Relaxed point defects in Mg3Sn3Ga8Al2P16 (P23)

Each is one defect in a periodic cell, named by the atoms that it adds and removes. Nearby atoms may have rearranged, and its site needn't be the most stable one. Unless it was free, the lattice is the bulk crystal's, which may come from another functional.

One P vacancy (Al4Ga16Mg6P31Sn6, charge +3), relaxed in r2SCAN:
63
Lattice="11.2025 0 0 0 11.2025 0 0 0 11.2025" pbc="T T T"
Ga 2.72 0.023 0.002
Ga 0.004 2.727 0.018
Sn 8.401 5.635 0.025
Mg 5.591 8.381 0.023
Ga 0.059 8.526 0.028
Ga 8.519 0.036 0.052
Sn 2.734 5.576 0.06
P 7.133 1.408 1.349
P 1.401 1.403 1.408
P 9.822 4.09 1.377
P 1.35 7.147 1.412
P 4.069 9.836 1.363
P 9.81 9.794 1.415
P 4.227 4.202 1.513
P 6.969 6.981 1.535
Ga 8.447 2.751 2.742
Ga 0.014 11.2 2.721
Sn 5.573 0.061 2.756
Al 2.812 2.802 2.799
Ga 5.599 5.59 2.834
Mg 11.174 5.623 2.826
Ga 2.759 8.445 2.752
Al 8.371 8.393 2.767
P 9.827 1.362 4.057
P 6.964 4.129 4.131
P 4.146 6.959 4.13
P 1.378 9.817 4.084
P 4.201 1.531 4.234
P 1.531 4.222 4.196
P 6.981 9.706 4.167
P 9.615 7.045 4.275
Ga 8.602 5.258 5.271
Ga 5.294 8.596 5.26
Mg 8.381 0.017 5.584
Sn 0.054 2.75 5.562
Ga 5.594 2.847 5.601
Ga 2.841 5.596 5.588
Sn 0.022 8.413 5.638
Mg 2.837 11.156 5.616
P 6.979 1.533 6.968
P 4.141 4.148 6.967
P 9.71 4.177 6.965
P 1.541 6.978 6.97
P 4.285 9.608 7.043
P 1.407 1.352 7.12
P 9.859 9.912 7.123
Sn 5.624 0.039 8.41
Ga 2.746 2.76 8.431
Al 8.406 2.77 8.355
Mg 0.029 5.587 8.361
Al 2.776 8.369 8.396
Ga 0.036 0.064 8.523
Ga 5.261 5.297 8.608
Ga 8.791 8.796 8.8
P 7.051 4.273 9.599
P 4.161 6.98 9.722
P 4.073 1.393 9.821
P 9.797 1.429 9.813
P 1.359 4.067 9.823
P 1.427 9.818 9.791
P 9.912 7.109 9.858
P 7.108 9.87 9.903
Mg 5.629 2.828 11.153

One P vacancy (Al4Ga16Mg6P31Sn6, charge -3), loosely relaxed in r2SCAN:
63
Lattice="11.2025 0 0 0 11.2025 0 0 0 11.2025" pbc="T T T"
Ga 11.179 2.736 0.033
Mg 5.635 2.791 0.012
P 1.354 7.173 1.335
P 4.102 9.837 1.337
P 1.4 1.406 1.417
P 7.159 1.365 1.408
P 9.821 4.095 1.428
P 9.792 9.797 1.405
P 4.216 4.225 1.512
P 6.972 6.989 1.542
Ga 2.777 8.463 2.749
Al 2.835 2.793 2.806
Mg 0.009 5.654 2.819
Ga 0.024 11.171 2.763
Ga 8.447 2.729 2.858
Ga 5.6 5.592 2.885
Al 8.416 8.355 2.855
Sn 5.666 11.157 2.85
P 1.378 9.766 4.07
P 9.812 1.267 4.205
P 4.24 1.505 4.218
P 1.552 4.222 4.186
P 6.995 4.155 4.197
P 4.179 7.017 4.159
P 9.693 6.968 4.249
P 7.102 9.684 4.34
Sn 0.028 2.811 5.604
Ga 5.637 2.814 5.628
Ga 2.861 5.631 5.605
Ga 8.303 5.602 5.574
Ga 5.604 8.301 5.59
Mg 2.771 11.18 5.582
Sn 10.95 8.655 5.845
Mg 8.811 10.851 6.149
P 1.49 7.037 6.929
P 7.067 1.441 6.978
P 4.202 4.173 6.99
P 9.662 4.222 6.975
P 6.938 6.945 6.975
P 4.23 9.674 6.991
P 1.408 1.424 7.13
Ga 8.474 8.663 8.043
Ga 10.899 11.187 8.133
Ga 5.587 5.577 8.298
Sn 5.609 0.003 8.439
Ga 2.783 2.812 8.396
Al 8.407 2.8 8.407
Mg 11.2 5.647 8.374
Al 2.771 8.389 8.365
P 4.202 6.972 9.648
P 6.994 4.228 9.674
P 9.776 7.236 9.711
P 1.314 9.853 9.665
P 4.061 1.417 9.829
P 9.818 1.447 9.819
P 1.362 4.087 9.822
P 7.134 9.809 9.824
Ga 2.665 0.001 11.142
Ga 11.182 8.525 11.121
Ga 8.491 0.005 11.174
Sn 2.776 5.622 11.195
Sn 8.432 5.663 11.172
Mg 5.615 8.391 11.169

One P vacancy (Al4Ga16Mg6P31Sn6, charge +1), loosely relaxed in r2SCAN:
63
Lattice="11.2025 0 0 0 11.2025 0 0 0 11.2025" pbc="T T T"
Ga 2.746 0.01 0.026
Ga 0.03 2.749 0.016
Mg 5.614 2.804 0.004
Sn 8.393 5.571 0.007
Ga 11.181 8.499 0.009
Ga 8.52 11.186 0.01
P 1.414 1.407 1.406
P 7.138 1.351 1.362
P 9.832 4.057 1.396
P 1.354 7.135 1.363
P 4.076 9.802 1.392
P 9.795 9.794 1.411
P 4.217 4.232 1.515
P 6.982 6.985 1.514
Ga 0.03 11.192 2.72
Al 2.828 2.816 2.802
Ga 8.403 2.757 2.79
Mg 11.194 5.631 2.832
Al 8.409 8.345 2.816
Ga 2.735 8.415 2.808
Sn 5.616 11.192 2.818
Ga 5.591 5.608 2.866
P 9.838 1.349 4.081
P 1.312 9.799 4.096
P 4.233 1.536 4.212
P 1.542 4.22 4.203
P 7.005 4.192 4.172
P 4.18 7.007 4.178
P 7.013 9.642 4.228
P 9.699 7.027 4.269
Ga 8.35 5.593 5.541
Mg 2.824 11.145 5.53
Sn 11.196 2.832 5.576
Ga 5.616 2.875 5.585
Ga 2.819 5.661 5.595
Ga 5.579 8.325 5.572
Mg 8.505 11.087 5.62
Sn 10.92 8.692 5.795
P 7.031 1.485 6.947
P 6.966 6.948 6.947
P 1.442 7.104 6.924
P 4.188 4.211 6.981
P 9.667 4.227 6.965
P 4.233 9.661 6.973
P 1.442 1.398 7.063
Al 8.385 2.824 8.35
Mg 0.051 5.598 8.329
Ga 5.57 5.576 8.333
Al 2.803 8.37 8.342
Sn 5.584 0.017 8.366
Ga 2.831 2.809 8.413
Ga 8.171 8.142 8.572
Ga 0.274 0.277 8.702
P 6.985 4.209 9.652
P 4.206 6.985 9.652
P 4.084 1.383 9.828
P 9.786 1.434 9.796
P 1.391 4.074 9.8
P 9.855 7.101 9.795
P 1.417 9.778 9.795
P 7.174 9.852 9.759
Sn 2.79 5.615 11.2
Mg 5.609 8.406 11.174

One P vacancy (Al4Ga16Mg6P31Sn6, charge -1), loosely relaxed in r2SCAN:
63
Lattice="11.2025 0 0 0 11.2025 0 0 0 11.2025" pbc="T T T"
Ga 11.197 2.737 0.007
Ga 8.458 0.02 0.055
P 1.404 1.414 1.391
P 7.119 1.397 1.425
P 9.817 4.063 1.398
P 1.385 7.124 1.357
P 4.113 9.829 1.35
P 9.795 9.797 1.411
P 4.213 4.221 1.517
P 6.97 6.979 1.516
Ga 2.813 8.416 2.743
Ga 0.035 11.187 2.724
Al 2.833 2.79 2.805
Mg 0.036 5.584 2.8
Al 8.413 8.343 2.816
Ga 8.42 2.751 2.858
Ga 5.606 5.591 2.874
Sn 5.641 11.178 2.858
P 1.42 9.788 3.996
P 9.82 1.283 4.156
P 4.226 1.518 4.237
P 1.559 4.189 4.216
P 7.009 4.2 4.212
P 9.707 6.941 4.173
P 4.212 7.006 4.176
P 7.083 9.666 4.286
Ga 5.634 2.847 5.607
Sn 11.196 2.802 5.598
Ga 2.862 5.634 5.6
Ga 8.341 5.648 5.579
Ga 5.622 8.326 5.589
Sn 11.008 8.637 5.605
Mg 2.772 11.158 5.571
Mg 8.723 10.88 5.927
P 7.066 1.442 6.944
P 1.471 7.077 6.871
P 4.203 4.185 6.995
P 9.661 4.232 6.974
P 7.067 7.089 7.012
P 4.234 9.672 6.981
P 1.282 1.292 7.126
Ga 5.62 5.634 8.304
Mg 0.018 5.663 8.326
Al 2.767 8.381 8.328
Sn 5.591 0.025 8.404
Ga 2.735 2.76 8.398
Al 8.375 2.819 8.371
Ga 8.498 8.717 8.402
Ga 10.971 11.154 8.501
P 4.182 6.978 9.628
P 6.985 4.241 9.655
P 1.35 9.796 9.744
P 4.05 1.407 9.816
P 9.734 1.452 9.849
P 1.34 4.082 9.785
P 9.832 7.208 9.757
P 7.074 9.873 9.892
Ga 2.701 0.004 11.177
Mg 5.613 2.809 11.195
Sn 2.783 5.591 11.174
Sn 8.421 5.634 11.177
Mg 5.578 8.36 11.175
Ga 0 8.487 11.201

One P vacancy (Al4Ga16Mg6P31Sn6, charge +2, atomic moments summing to 0.4 μB), relaxed in r2SCAN:
63
Lattice="11.2025 0 0 0 11.2025 0 0 0 11.2025" pbc="T T T"
Ga 2.716 0.016 0.004
Ga 8.505 0.047 0.042
Ga 0.005 2.726 0.01
Sn 2.76 5.588 0.027
Sn 8.391 5.623 0.013
Mg 5.589 8.38 0.018
Ga 0.033 8.526 0.024
P 1.401 1.405 1.409
P 7.111 1.398 1.363
P 9.821 4.087 1.37
P 1.365 7.151 1.395
P 4.066 9.829 1.371
P 9.792 9.802 1.414
P 4.221 4.215 1.515
P 6.972 6.981 1.539
Ga 8.431 2.761 2.74
Ga 0.008 11.199 2.718
Sn 5.581 0.015 2.795
Al 2.816 2.804 2.799
Mg 11.193 5.616 2.805
Ga 2.78 8.428 2.777
Al 8.366 8.399 2.79
Ga 5.587 5.6 2.851
P 9.816 1.368 4.051
P 6.96 4.137 4.136
P 1.375 9.817 4.077
P 4.207 1.531 4.227
P 1.529 4.218 4.197
P 4.167 6.974 4.164
P 6.97 9.657 4.219
P 9.642 7.028 4.252
Ga 8.55 5.314 5.312
Ga 5.465 8.39 5.481
Mg 8.374 0.007 5.579
Sn 0.032 2.766 5.563
Ga 5.588 2.854 5.603
Ga 2.857 5.592 5.581
Sn 0.021 8.41 5.634
Mg 2.832 11.164 5.603
P 6.974 1.53 6.975
P 4.159 4.168 6.972
P 9.692 4.194 6.972
P 1.552 6.983 6.972
P 4.256 9.636 7.025
P 1.395 1.366 7.114
P 9.848 9.898 7.122
Sn 5.602 0.026 8.409
Ga 2.765 2.776 8.416
Al 8.391 2.787 8.366
Ga 5.407 5.46 8.435
Mg 0.029 5.595 8.363
Al 2.796 8.386 8.399
Ga 0.027 0.055 8.515
Ga 8.703 8.725 8.724
P 7.02 4.268 9.608
P 4.186 6.984 9.694
P 4.062 1.393 9.822
P 9.794 1.431 9.805
P 1.366 4.067 9.816
P 9.889 7.111 9.847
P 1.415 9.814 9.793
P 7.104 9.873 9.898
Mg 5.608 2.833 11.155

One P vacancy (Al4Ga16Mg6P31Sn6, charge -2, atomic moments summing to 0.5 μB), relaxed in r2SCAN:
63
Lattice="11.2025 0 0 0 11.2025 0 0 0 11.2025" pbc="T T T"
Ga 8.478 0.016 0.011
Ga 11.191 2.736 0.019
Mg 5.626 2.799 0.003
P 1.369 7.159 1.341
P 4.103 9.842 1.344
P 1.402 1.413 1.409
P 7.139 1.377 1.418
P 9.822 4.077 1.413
P 9.791 9.794 1.406
P 4.216 4.225 1.514
P 6.97 6.987 1.531
Ga 2.796 8.444 2.746
Ga 0.022 11.182 2.74
Al 2.838 2.792 2.808
Mg 0.028 5.62 2.8
Al 8.412 8.352 2.84
Ga 8.437 2.734 2.858
Ga 5.604 5.591 2.881
Sn 5.657 11.165 2.861
P 1.395 9.781 4.033
P 9.813 1.267 4.191
P 4.236 1.511 4.231
P 1.557 4.21 4.198
P 7.003 4.171 4.202
P 9.698 6.944 4.204
P 4.195 7.014 4.166
P 7.103 9.681 4.328
Sn 0.015 2.807 5.597
Ga 5.641 2.826 5.621
Ga 2.865 5.632 5.601
Ga 8.321 5.616 5.573
Ga 5.612 8.316 5.588
Mg 2.772 11.171 5.579
Sn 10.987 8.627 5.707
Mg 8.799 10.844 6.088
P 1.482 7.052 6.9
P 7.073 1.437 6.963
P 4.203 4.177 6.991
P 9.663 4.226 6.972
P 6.994 7.005 6.986
P 4.234 9.675 6.987
P 1.355 1.37 7.127
Ga 8.46 8.676 8.232
Ga 5.6 5.604 8.3
Al 2.766 8.388 8.345
Ga 10.913 11.168 8.293
Sn 5.601 0.017 8.425
Ga 2.759 2.792 8.399
Al 8.391 2.811 8.392
Mg 0.006 5.654 8.352
P 4.192 6.978 9.635
P 6.988 4.238 9.665
P 9.799 7.224 9.731
P 1.324 9.834 9.69
P 4.054 1.414 9.823
P 9.78 1.453 9.833
P 1.352 4.089 9.808
P 7.102 9.84 9.863
Ga 11.192 8.515 11.149
Ga 2.673 0.007 11.153
Sn 2.781 5.612 11.184
Sn 8.425 5.649 11.176
Mg 5.59 8.377 11.177

One Mg vacancy (Al4Ga16Mg5P32Sn6, charge -2), relaxed in r2SCAN:
63
Lattice="11.2025 0 0 0 11.2025 0 0 0 11.2025" pbc="T T T"
Ga 2.721 -0.001 0.003
Sn 2.78 5.597 0
P 1.413 1.402 1.42
P 7.128 1.37 1.39
P 9.832 4.068 1.375
P 1.372 7.148 1.396
P 4.074 9.833 1.4
P 9.798 9.798 1.409
P 4.215 4.218 1.535
P 6.973 6.987 1.539
Ga 8.419 2.781 2.795
Mg 0.006 5.598 2.819
Al 8.379 8.403 2.821
Ga 2.731 8.484 2.845
Ga 0.052 11.155 2.761
Sn 5.531 0.068 2.874
Al 2.858 2.772 2.862
Ga 5.584 5.609 2.896
P 9.845 1.377 4.067
P 1.538 4.206 4.225
P 7 4.194 4.195
P 4.187 7.029 4.204
P 9.673 7.001 4.229
P 6.949 9.672 4.215
P 1.496 9.966 4.193
P 4.09 1.442 4.349
Sn 0.05 8.472 5.548
Sn 0.072 2.729 5.646
Ga 5.544 2.84 5.551
Ga 2.88 5.604 5.599
Ga 8.323 5.6 5.601
Mg 8.394 11.198 5.589
Ga 5.539 8.381 5.658
P 4.102 9.784 6.887
P 1.548 1.206 6.964
P 6.956 1.528 6.979
P 4.196 4.185 6.999
P 9.683 4.197 6.962
P 1.532 7.006 6.966
P 7.002 7.014 7
P 9.834 9.829 7.127
Ga 2.752 2.708 8.346
Ga 5.593 5.6 8.311
Al 2.858 8.428 8.339
Ga 0.074 0.035 8.417
Al 8.398 2.796 8.366
Mg 0.014 5.589 8.37
Ga 8.418 8.425 8.406
Sn 5.545 11.158 8.356
P 6.995 4.218 9.652
P 4.208 6.978 9.663
P 4.072 1.381 9.822
P 9.821 1.398 9.772
P 1.386 4.043 9.795
P 9.839 7.128 9.811
P 1.418 9.795 9.784
P 7.13 9.831 9.816
Ga 8.493 0.005 11.197
Ga 0.013 2.705 11.198
Mg 5.609 2.798 11.196
Sn 8.401 5.607 11.201
Mg 5.592 8.409 11.2
Ga 0.008 8.498 11.201

One Ga vacancy (Al4Ga15Mg6P32Sn6, charge -3), loosely relaxed in r2SCAN:
63
Lattice="11.2025 0 0 0 11.2025 0 0 0 11.2025" pbc="T T T"
Ga 11.189 2.734 0
P 4.134 9.792 1.32
P 1.412 1.406 1.398
P 7.14 1.351 1.357
P 9.818 4.055 1.42
P 1.365 7.135 1.389
P 9.806 9.807 1.416
P 4.215 4.226 1.516
P 6.99 6.975 1.537
Ga 2.799 8.419 2.747
Ga 0.006 11.201 2.731
Ga 8.402 2.744 2.791
Al 2.815 2.809 2.807
Mg 11.186 5.619 2.837
Al 8.398 8.388 2.823
Sn 5.622 11.177 2.797
Ga 5.605 5.608 2.881
P 9.809 1.351 4.107
P 1.422 9.83 4.051
P 4.232 1.531 4.211
P 1.53 4.209 4.231
P 7.01 4.174 4.177
P 4.166 7.008 4.165
P 6.972 9.644 4.248
P 9.675 7.018 4.266
Sn 11.166 2.82 5.633
Ga 5.609 2.88 5.616
Ga 2.864 5.623 5.614
Ga 8.232 5.654 5.619
Ga 5.596 8.238 5.634
Mg 2.831 11.194 5.615
Sn 11.147 8.545 5.676
Mg 8.446 11.115 5.708
P 6.97 1.521 7.002
P 4.164 4.176 7.007
P 9.638 4.27 6.993
P 1.509 7.017 6.972
P 6.994 7.021 7.013
P 4.255 9.679 7.008
P 1.372 1.381 7.124
P 9.733 9.723 7.305
Ga 5.625 5.613 8.237
Ga 2.756 2.794 8.413
Al 8.388 2.821 8.394
Al 2.822 8.395 8.386
Ga 11.153 11.167 8.427
Mg 11.096 5.747 8.457
Sn 5.691 11.138 8.521
P 7.373 9.693 9.642
P 7.005 4.259 9.668
P 4.242 6.972 9.653
P 4.061 1.404 9.816
P 9.809 1.414 9.799
P 1.336 4.114 9.801
P 9.676 7.3 9.802
P 1.403 9.799 9.799
Mg 5.761 8.437 11.078
Ga 8.445 11.131 11.142
Mg 5.627 2.811 11.177
Sn 2.788 5.626 11.186
Sn 8.489 5.658 11.182
Ga 11.163 8.436 11.173
Ga 2.735 11.195 11.185

One Ga vacancy (Al4Ga15Mg6P32Sn6, charge -2, atomic moments summing to 0.5 μB), loosely relaxed in r2SCAN:
63
Lattice="11.2025 0 0 0 11.2025 0 0 0 11.2025" pbc="T T T"
Ga 2.746 0.002 0.002
Ga 0.003 2.749 0.029
Ga 11.192 8.436 -0.001
P 7.136 1.343 1.346
P 4.134 9.779 1.318
P 1.409 1.396 1.417
P 9.812 4.076 1.414
P 1.376 7.128 1.404
P 9.815 9.806 1.413
P 4.216 4.219 1.513
P 6.997 6.994 1.519
Ga 0.002 11.191 2.744
Ga 8.397 2.744 2.779
Al 2.812 2.809 2.808
Mg 11.185 5.618 2.842
Ga 2.796 8.409 2.77
Al 8.403 8.396 2.815
Sn 5.608 11.182 2.788
Ga 5.597 5.61 2.863
P 9.809 1.346 4.108
P 1.381 9.811 4.095
P 4.217 1.523 4.21
P 1.52 4.199 4.231
P 6.995 4.166 4.156
P 4.165 6.997 4.169
P 6.953 9.634 4.226
P 9.653 7.004 4.266
Sn 11.162 2.814 5.635
Ga 5.585 2.888 5.598
Ga 2.852 5.614 5.604
Ga 8.222 5.619 5.603
Ga 5.589 8.235 5.622
Mg 2.825 11.182 5.619
Sn 11.116 8.476 5.709
Mg 8.339 11.165 5.656
P 6.95 1.554 7.005
P 4.151 4.176 7.003
P 9.638 4.263 6.99
P 1.513 7.005 6.991
P 6.992 7.003 6.989
P 4.259 9.677 7.004
P 1.354 1.355 7.128
P 9.681 9.858 7.324
Ga 5.614 5.611 8.238
Ga 2.76 2.777 8.412
Al 8.388 2.832 8.396
Al 2.827 8.404 8.387
Ga 11.181 0.001 8.534
Mg 11.136 5.685 8.455
Sn 5.689 11.15 8.502
P 7.478 9.703 9.542
P 4.248 6.985 9.649
P 7.003 4.269 9.662
P 4.072 1.396 9.82
P 9.809 1.446 9.829
P 1.365 4.094 9.818
P 9.765 7.279 9.787
P 1.418 9.795 9.828
Mg 5.792 8.448 11.039
Ga 8.467 11.14 11.144
Mg 5.632 2.816 11.174
Sn 2.803 5.632 11.193
Sn 8.479 5.676 11.159

One Al vacancy (Al3Ga16Mg6P32Sn6, charge -3), loosely relaxed in r2SCAN:
63
Lattice="11.2025 0 0 0 11.2025 0 0 0 11.2025" pbc="T T T"
Ga 2.623 0.011 0.047
Ga 8.466 0.012 0.015
Ga 0.022 2.625 0.011
Sn 8.401 5.583 0.019
Mg 5.581 8.41 0.017
Ga 0.003 8.483 0
Mg 5.5 2.871 0.132
Sn 2.88 5.578 0.055
P 1.396 1.409 1.42
P 7.105 1.374 1.399
P 9.855 4.054 1.372
P 1.379 7.132 1.376
P 9.762 9.763 1.397
P 4.076 9.858 1.402
P 6.983 6.984 1.531
P 4.073 4.196 1.692
Ga 11.193 0.031 2.631
Ga 8.419 2.786 2.791
Ga 5.559 5.572 2.821
Al 8.408 8.346 2.812
Ga 2.79 8.428 2.791
Sn 5.551 0.066 2.927
Mg 0.153 5.48 2.853
P 9.847 1.395 4.079
P 4.14 1.694 4.108
P 1.761 4.041 4.106
P 1.369 9.864 4.05
P 6.995 4.201 4.198
P 9.726 6.933 4.2
P 4.205 7.011 4.201
P 7.021 9.638 4.215
Mg 2.864 0.104 5.516
Sn 0.082 2.909 5.538
Ga 2.838 5.543 5.535
Mg 8.407 0.01 5.587
Ga 5.551 2.815 5.561
Ga 8.33 5.587 5.595
Ga 5.609 8.33 5.596
Sn 0.015 8.409 5.579
P 6.969 1.523 6.992
P 4.21 4.194 7.009
P 9.653 4.211 6.999
P 1.539 6.975 6.952
P 7.013 7.001 7.007
P 4.217 9.702 6.959
P 1.372 1.388 7.114
P 9.82 9.822 7.127
Ga 5.593 5.597 8.332
Al 2.81 8.389 8.347
Sn 5.565 0.029 8.428
Ga 2.781 2.794 8.423
Al 8.364 2.806 8.389
Mg 0.023 5.577 8.39
Ga 8.411 8.413 8.417
Ga 0.007 0.008 8.479
P 4.212 7.008 9.648
P 6.956 4.202 9.701
P 9.764 1.4 9.77
P 9.826 7.112 9.816
P 1.407 9.767 9.764
P 7.119 9.825 9.826
P 4.038 1.392 9.877
P 1.385 4.072 9.857

One Al vacancy (Al3Ga16Mg6P32Sn6, charge -2, atomic moments summing to 0.5 μB), loosely relaxed in r2SCAN:
63
Lattice="11.2025 0 0 0 11.2025 0 0 0 11.2025" pbc="T T T"
Ga 2.612 0.004 0.016
Ga 8.455 0.005 0.012
Ga 0.017 2.628 0.015
Sn 8.417 5.587 0.026
Mg 5.58 8.416 0.017
Ga 11.199 8.463 0.01
Mg 5.535 2.873 0.075
Sn 2.872 5.549 0.081
P 1.403 1.394 1.413
P 7.107 1.398 1.39
P 9.861 4.048 1.387
P 1.389 7.113 1.399
P 9.764 9.77 1.394
P 4.052 9.862 1.388
P 6.99 6.996 1.526
P 4.15 4.172 1.682
Ga 11.193 0.024 2.63
Ga 8.427 2.787 2.802
Ga 5.582 5.595 2.821
Ga 2.796 8.42 2.798
Al 8.399 8.369 2.809
Sn 5.511 0.109 2.859
Mg 0.19 5.437 2.861
P 1.353 9.841 4.04
P 9.855 1.392 4.079
P 1.88 3.929 4.093
P 4.081 1.716 4.245
P 7.011 4.229 4.189
P 9.731 6.926 4.181
P 4.212 7.006 4.199
P 6.971 9.688 4.194
Sn 0.094 2.892 5.54
Ga 2.857 5.535 5.528
Mg 8.402 0.014 5.575
Mg 2.758 0.051 5.567
Ga 5.575 2.926 5.593
Ga 8.345 5.602 5.598
Ga 5.6 8.341 5.585
Sn 0.002 8.398 5.581
P 1.538 6.956 6.934
P 6.948 1.531 6.961
P 4.204 4.224 7.037
P 9.671 4.211 6.982
P 7.01 7.015 6.996
P 4.211 9.699 6.958
P 1.354 1.396 7.146
P 9.808 9.821 7.119
Ga 5.602 5.623 8.345
Al 2.797 8.372 8.347
Sn 5.558 0.034 8.421
Ga 2.782 2.799 8.435
Al 8.37 2.809 8.367
Mg 0.03 5.574 8.392
Ga 8.409 8.413 8.415
Ga 11.188 11.198 8.487
P 6.983 4.22 9.681
P 4.2 7 9.672
P 9.753 1.399 9.774
P 9.83 7.109 9.812
P 1.392 9.75 9.762
P 7.111 9.827 9.815
P 4.037 1.393 9.871
P 1.385 4.068 9.868

One Sn vacancy (Al4Ga16Mg6P32Sn5, charge -4), relaxed in r2SCAN:
63
Lattice="11.2025 0 0 0 11.2025 0 0 0 11.2025" pbc="T T T"
Sn 8.401 5.605 0.003
Ga 8.46 11.198 0.006
Mg 5.463 2.979 0.084
Ga 0.111 8.411 0.096
P 1.606 6.98 1.135
P 7.097 1.43 1.34
P 1.416 1.418 1.416
P 9.857 4.059 1.357
P 4.076 9.804 1.36
P 9.792 9.792 1.39
P 4.041 4.432 1.469
P 6.953 6.96 1.547
Mg 0.174 5.657 2.635
Al 2.928 2.885 2.747
Ga 2.689 8.314 2.674
Ga 0.012 11.2 2.7
Sn 5.584 0.016 2.769
Ga 8.421 2.806 2.767
Al 8.399 8.36 2.781
Ga 5.53 5.486 2.853
P 9.828 1.387 4.066
P 1.394 9.818 4.052
P 4.225 1.532 4.236
P 1.558 4.21 4.204
P 7.034 4.189 4.223
P 9.727 6.936 4.153
P 4.201 7.014 4.173
P 6.986 9.664 4.184
Sn 0.005 2.835 5.611
Ga 5.585 2.9 5.625
Ga 2.898 5.608 5.598
Ga 8.361 5.61 5.597
Ga 5.601 8.315 5.589
Sn 0.01 8.384 5.572
Mg 2.803 11.196 5.588
Mg 8.392 11.199 5.593
P 6.975 1.53 7.007
P 4.183 4.202 7.037
P 9.694 4.257 7.033
P 1.545 7 6.984
P 7.039 7.014 6.985
P 4.24 9.691 6.969
P 1.374 1.37 7.113
P 9.826 9.819 7.125
Al 8.373 2.841 8.413
Ga 5.509 5.742 8.371
Al 2.927 8.326 8.436
Ga 8.425 8.404 8.426
Sn 5.573 0.009 8.457
Ga 2.652 2.876 8.507
Mg 0.142 5.533 8.523
Ga 0.009 11.201 8.495
P 6.95 4.26 9.658
P 4.052 1.431 9.848
P 9.764 1.394 9.79
P 4.031 6.819 9.755
P 9.854 7.133 9.833
P 1.418 9.781 9.775
P 7.103 9.778 9.855
P 1.531 4.184 10.035
Ga 0.076 2.753 11.094
Mg 5.478 8.246 11.121
Ga 2.71 0.003 11.197

One Sn vacancy (Al4Ga16Mg6P32Sn5, charge -3, atomic moments summing to 0.5 μB), relaxed in r2SCAN:
63
Lattice="11.2025 0 0 0 11.2025 0 0 0 11.2025" pbc="T T T"
Ga 8.474 0.004 0.022
Sn 8.398 5.61 0.001
Mg 5.482 2.957 0.097
Ga 0.105 8.424 0.101
P 1.613 6.99 1.123
P 1.445 1.422 1.427
P 7.109 1.427 1.352
P 9.857 4.088 1.376
P 4.071 9.81 1.371
P 9.795 9.793 1.4
P 4.031 4.399 1.459
P 6.953 6.951 1.551
Mg 0.18 5.681 2.649
Ga 0.012 0.006 2.697
Ga 2.684 8.316 2.683
Sn 5.595 0.011 2.775
Ga 8.432 2.801 2.778
Al 2.943 2.87 2.775
Ga 5.516 5.49 2.839
Al 8.391 8.363 2.786
P 1.386 9.822 4.047
P 9.839 1.389 4.074
P 1.56 4.21 4.199
P 7.031 4.195 4.206
P 9.715 6.946 4.161
P 4.195 7.008 4.171
P 6.98 9.657 4.196
P 4.236 1.512 4.253
Sn 0.012 2.845 5.609
Ga 5.609 2.888 5.611
Ga 2.895 5.602 5.586
Ga 8.347 5.613 5.597
Ga 5.593 8.305 5.592
Sn 11.192 8.407 5.568
Mg 2.806 11.176 5.595
Mg 8.391 11.201 5.59
P 6.985 1.53 7.014
P 4.196 4.186 7.01
P 9.684 4.252 7.027
P 1.542 7.014 6.952
P 7.022 7.011 7.003
P 4.24 9.673 6.991
P 1.374 1.369 7.113
P 9.816 9.832 7.137
Ga 2.738 2.822 8.449
Al 8.38 2.842 8.422
Ga 5.513 5.682 8.36
Al 2.873 8.336 8.424
Ga 8.413 8.41 8.433
Ga 0.009 0.007 8.503
Sn 5.584 0.004 8.452
Mg 0.081 5.624 8.457
P 6.952 4.247 9.672
P 4.018 6.81 9.738
P 9.799 1.425 9.809
P 9.84 7.153 9.845
P 1.409 9.788 9.781
P 4.07 1.42 9.852
P 1.477 4.152 9.868
P 7.099 9.783 9.868
Ga 0.097 2.775 11.18
Mg 5.468 8.241 11.167
Ga 2.716 11.2 11.195

One interstitial P atom (Al4Ga16Mg6P33Sn6, charge +1), loosely relaxed in r2SCAN:
65
Lattice="11.2025 0 0 0 11.2025 0 0 0 11.2025" pbc="T T T"
Ga 2.72 0.007 0.03
Ga 8.566 0.065 0.017
Mg 5.588 2.808 0.041
Sn 2.777 5.63 0.029
Ga 11.197 8.533 0.014
Ga 0.032 2.764 0.054
Sn 8.376 5.539 0.072
P 4.135 9.795 1.294
P 1.417 1.406 1.427
P 7.129 1.354 1.361
P 9.838 4.085 1.432
P 1.337 7.152 1.389
P 9.793 9.812 1.414
P 4.207 4.257 1.544
P 6.987 7.019 1.526
Ga 0.011 0.008 2.725
Ga 8.41 2.786 2.746
Ga 2.813 8.413 2.74
Al 2.812 2.828 2.813
Al 8.384 8.41 2.826
Sn 5.595 11.174 2.787
Ga 5.582 5.648 2.872
Mg 11.179 5.649 2.866
P 9.832 1.424 4.014
P 1.42 9.84 4.037
P 6.978 4.176 4.128
P 4.219 1.527 4.189
P 1.527 4.233 4.218
P 4.18 7.032 4.201
P 6.977 9.668 4.235
P 9.63 7.034 4.297
Mg 8.303 0.176 5.49
Ga 8.305 5.506 5.546
Sn 0.006 2.799 5.591
Ga 5.55 2.918 5.566
Ga 2.843 5.635 5.595
Ga 5.604 8.322 5.637
Sn 0.016 8.472 5.605
Mg 2.843 11.189 5.593
P 6.788 6.68 6.941
P 6.923 1.625 6.992
P 4.097 4.157 6.985
P 9.663 4.207 6.964
P 1.509 7.023 6.994
P 4.244 9.676 7.025
P 10.109 10.334 6.956
P 1.445 1.417 7.113
P 8.155 9.686 7.579
Sn 5.509 0.125 8.419
Ga 2.76 2.817 8.413
Al 8.391 2.83 8.391
Ga 5.459 5.417 8.369
Mg 0.026 5.553 8.363
Ga 8.247 7.635 8.444
Al 2.815 8.394 8.4
Ga 0.157 0.172 8.603
P 7.297 9.947 9.636
P 6.981 4.185 9.702
P 4.208 6.952 9.659
P 9.84 1.489 9.828
P 1.382 4.092 9.844
P 1.419 9.807 9.816
P 4.007 1.448 9.875
P 9.864 7.008 9.901
Mg 5.705 8.378 11.065
